Relaxed structures: Mo0.75W0.25Te2 on ZrS2

In the stack, the two sheets are strained by up to about 3% to share a cell.

The stack (Mo21S50Te56W7Zr25), relaxed in r2SCAN+rVV10:
159
Lattice="18.5703 0 0 -9.2851 16.0823 0 0 0 24.0506" pbc="T T F"
S -0.001 2.144 7.015
S 3.713 2.146 7.016
S 7.43 2.144 7.014
S 11.143 2.144 7.014
S 14.855 2.143 7.015
S -1.857 5.36 7.014
S 1.858 5.361 7.014
S 5.571 5.361 7.014
S 9.286 5.361 7.014
S 12.998 5.361 7.014
S -3.715 8.578 7.015
S 0.002 8.578 7.015
S 3.714 8.576 7.015
S 7.428 8.575 7.014
S 11.141 8.578 7.013
S -5.572 11.793 7.014
S -1.857 11.793 7.015
S 1.856 11.795 7.015
S 5.571 11.793 7.014
S 9.286 11.793 7.016
S -7.428 15.011 7.016
S -3.715 15.009 7.014
S 0 15.01 7.014
S 3.713 15.012 7.014
S 7.429 15.011 7.016
Zr 0 0 8.445
Zr 3.715 -0.001 8.439
Zr 7.429 0 8.439
Zr 11.141 0 8.44
Zr 14.855 -0.001 8.441
Zr -1.856 3.217 8.441
Zr 1.856 3.217 8.441
Zr 5.571 3.217 8.439
Zr 9.285 3.218 8.439
Zr 12.999 3.216 8.44
Zr -3.714 6.433 8.438
Zr 0 6.434 8.438
Zr 3.714 6.433 8.44
Zr 7.428 6.433 8.44
Zr 11.142 6.433 8.44
Zr -5.572 9.649 8.44
Zr -1.858 9.65 8.439
Zr 1.858 9.649 8.44
Zr 5.572 9.648 8.439
Zr 9.285 9.649 8.44
Zr -7.427 12.866 8.44
Zr -3.713 12.865 8.439
Zr 0 12.866 8.44
Zr 3.712 12.865 8.438
Zr 7.427 12.867 8.439
S 1.856 1.076 9.873
S 5.571 1.073 9.858
S 9.286 1.067 9.868
S 12.999 1.072 9.875
S 16.714 1.072 9.875
S -0.001 4.285 9.872
S 3.717 4.292 9.871
S 7.433 4.289 9.87
S 11.14 4.291 9.874
S 14.852 4.29 9.863
S -1.854 7.502 9.861
S 1.856 7.504 9.873
S 5.569 7.506 9.872
S 9.284 7.504 9.875
S 13.001 7.51 9.866
S -3.71 10.723 9.871
S 0.001 10.722 9.874
S 3.71 10.726 9.864
S 7.425 10.717 9.861
S 11.144 10.719 9.874
S -5.574 13.939 9.871
S -1.86 13.935 9.869
S 1.857 13.939 9.872
S 5.575 13.94 9.865
S 9.287 13.936 9.872
Te 14.899 0.938 13.44
Te -0.351 2.086 13.436
Te 8.929 2.088 13.445
Te 2.96 3.232 13.443
Te 12.253 3.23 13.441
Te 6.273 4.383 13.442
Te 0.314 5.536 13.443
Te 9.594 5.532 13.438
Te 3.625 6.677 13.44
Te 12.911 6.674 13.446
Te 6.947 7.829 13.441
Te 0.973 8.977 13.438
Te 10.258 8.977 13.44
Te -4.998 10.124 13.442
Te 4.293 10.123 13.449
Te -1.683 11.274 13.439
Te 7.607 11.279 13.45
Te 1.639 12.42 13.44
Te 10.922 12.427 13.44
Te -4.328 13.57 13.441
Te -1.013 14.727 13.444
Te 8.266 14.722 13.443
Te -6.985 15.863 13.442
Te 2.299 15.87 13.437
Te 5.618 0.934 13.455
Te 15.568 4.381 13.45
Te -2.348 7.833 13.452
Te 4.947 13.568 13.45
Mo 0.309 0.173 15.251
Mo 9.6 0.171 15.254
W 3.624 1.317 15.255
Mo 12.909 1.315 15.253
Mo 6.941 2.472 15.256
Mo 16.232 2.465 15.253
Mo 0.971 3.614 15.253
W 10.26 3.617 15.253
Mo 4.29 4.764 15.254
Mo 13.574 4.766 15.256
W -1.678 5.916 15.256
Mo 7.603 5.911 15.252
Mo 1.637 7.067 15.254
Mo 10.924 7.062 15.252
Mo -4.338 8.209 15.256
W 4.955 8.208 15.254
Mo -1.013 9.361 15.253
Mo 8.269 9.363 15.254
Mo 2.298 10.505 15.253
W 11.584 10.51 15.253
Mo -3.671 11.659 15.253
Mo 5.619 11.656 15.257
W -0.353 12.806 15.251
Mo 8.931 12.806 15.255
Mo -6.318 13.953 15.254
Mo 2.959 13.958 15.254
Mo -3.007 15.099 15.256
W 6.277 15.104 15.254
Te 5.618 0.935 17.063
Te 14.9 0.938 17.062
Te -0.353 2.084 17.064
Te 8.931 2.083 17.063
Te 2.962 3.235 17.063
Te 12.25 3.233 17.063
Te 6.279 4.383 17.065
Te 15.563 4.38 17.063
Te 0.313 5.53 17.063
Te 9.594 5.533 17.062
Te 3.625 6.678 17.063
Te 12.911 6.679 17.065
Te -2.344 7.831 17.063
Te 6.945 7.828 17.062
Te 0.973 8.977 17.064
Te 10.257 8.975 17.062
Te -4.994 10.126 17.063
Te 4.288 10.127 17.063
Te -1.681 11.273 17.062
Te 7.606 11.275 17.066
Te 1.638 12.423 17.062
Te 10.921 12.426 17.063
Te -4.332 13.571 17.065
Te 4.951 13.57 17.063
Te -1.016 14.723 17.063
Te 8.271 14.721 17.062
Te -6.987 15.867 17.062
Te 2.3 15.869 17.065
